Relaxed surfaces of MoTi7N8 (Cmmm)

Miller indices refer to the conventional cell with roughly a = 6.0 Å, b = 12.0 Å, c = 4.2 Å. A slab's termination, or an adsorbate's site, needn't be the most stable one. Unless it was free, the lattice is the bulk crystal's, which may come from another functional.

A (001) slab (2 Mo, 16 N and 14 Ti atoms), relaxed in RPBE with the first 16 atoms held:
32
Lattice="6.069 0 0 3.0345 6.0471 0 0 0 21.1224" pbc="T T F"
N 0 0 9.491
N 3.035 0 9.491
Ti 1.515 1.516 9.491
Ti 4.555 1.516 9.491
N 3.035 3.027 9.491
N 6.069 3.02 9.491
Ti 4.549 4.531 9.491
Ti 7.589 4.531 9.491
Mo 0 0 11.632
Ti 3.035 0 11.632
N 1.569 1.541 11.632
N 4.5 1.541 11.632
Ti 6.069 2.924 11.632
Ti 3.035 3.123 11.632
N 4.603 4.506 11.632
N 7.535 4.506 11.632
N 1.545 1.535 7.285
N 4.524 1.535 7.285
N 4.579 4.512 7.285
N 7.559 4.512 7.285
Mo 0 0 7.474
Ti 3.035 0 7.477
Ti 3.035 3.036 7.465
Ti 6.069 3.012 7.465
Ti 1.493 1.488 13.64
Ti 4.576 1.488 13.64
Ti 4.528 4.559 13.64
Ti 7.61 4.559 13.64
N 3.035 0 13.8
N 3.035 3.019 13.797
N 6.069 3.028 13.797
N 0 0 13.927

A (001) slab (2 Mo, 16 N and 14 Ti atoms), relaxed in RPBE with the first 16 atoms held:
32
Lattice="6.069 0 0 3.0345 6.0471 0 0 0 21.1224" pbc="T T F"
N 1.545 1.535 6.035
N 4.524 1.535 6.035
N 4.579 4.512 6.035
N 7.559 4.512 6.035
Mo 0 0 6.224
Ti 3.035 0 6.227
Ti 3.035 3.036 6.215
Ti 6.069 3.012 6.215
N 0 0 8.241
N 3.035 0 8.241
Ti 1.515 1.516 8.241
Ti 4.555 1.516 8.241
N 3.035 3.027 8.241
N 6.069 3.02 8.241
Ti 4.549 4.531 8.241
Ti 7.589 4.531 8.241
Ti 3.035 0 10.356
N 1.555 1.532 10.406
N 4.514 1.532 10.406
Ti 6.069 2.95 10.363
Ti 3.035 3.097 10.363
N 4.59 4.516 10.406
N 7.548 4.516 10.406
Mo 0 0 10.599
Ti 1.489 1.483 12.422
Ti 4.58 1.483 12.422
Ti 4.524 4.564 12.422
Ti 7.614 4.564 12.422
N 3.035 3.019 12.55
N 6.069 3.028 12.55
N 3.035 0 12.569
N 0 0 12.803

A (001) slab with CO added as an adsorbate (1 C, 2 Mo, 16 N, 1 O and 14 Ti atoms), relaxed in RPBE with the first 16 atoms held:
34
Lattice="6.069 0 0 3.0345 6.0471 0 0 0 21.1224" pbc="T T F"
N 0 0 5.945
N 3.035 0 6.072
N 3.035 3.019 6.075
N 6.069 3.028 6.075
Ti 1.493 1.488 6.233
Ti 4.576 1.488 6.233
Ti 4.528 4.559 6.233
Ti 7.61 4.559 6.233
Mo 0 0 8.241
Ti 3.035 0 8.241
N 1.569 1.541 8.241
N 4.5 1.541 8.241
Ti 6.069 2.924 8.241
Ti 3.035 3.123 8.241
N 4.603 4.506 8.241
N 7.535 4.506 8.241
N 0.002 0.003 10.376
N 3.037 0.002 10.44
Ti 1.49 1.486 10.384
Ti 4.583 1.486 10.385
N 3.036 3.028 10.41
N 6.071 3.024 10.41
Ti 4.524 4.566 10.384
Ti 7.618 4.566 10.384
Ti 3.038 0.004 12.429
Ti 3.038 3.03 12.411
Ti 6.072 3.025 12.41
N 1.572 1.568 12.539
N 4.506 1.568 12.538
N 4.606 4.489 12.538
N 7.541 4.49 12.538
Mo 0.006 0.007 12.659
C 0.006 0.006 14.631
O 0.003 0.005 15.804

A (001) slab (2 Mo, 16 N and 14 Ti atoms), relaxed in RPBE with the first 16 atoms held:
32
Lattice="6.069 0 0 3.0345 6.0471 0 0 0 21.1224" pbc="T T F"
N 0 0 5.945
N 3.035 0 6.072
N 3.035 3.019 6.075
N 6.069 3.028 6.075
Ti 1.493 1.488 6.233
Ti 4.576 1.488 6.233
Ti 4.528 4.559 6.233
Ti 7.61 4.559 6.233
Mo 0 0 8.241
Ti 3.035 0 8.241
N 1.569 1.541 8.241
N 4.5 1.541 8.241
Ti 6.069 2.924 8.241
Ti 3.035 3.123 8.241
N 4.603 4.506 8.241
N 7.535 4.506 8.241
N 3.034 -0.001 10.43
Ti 1.499 1.503 10.428
Ti 4.569 1.504 10.428
N 3.034 3.023 10.417
N 6.069 3.023 10.417
Ti 4.534 4.543 10.428
Ti 7.604 4.542 10.428
N 3.033 6.046 10.363
Mo 0.001 0.001 12.409
Ti 3.035 0.001 12.433
Ti 3.034 3.028 12.437
Ti 6.068 3.017 12.437
N 1.544 1.537 12.622
N 4.524 1.537 12.622
N 4.578 4.51 12.621
N 7.559 4.51 12.621
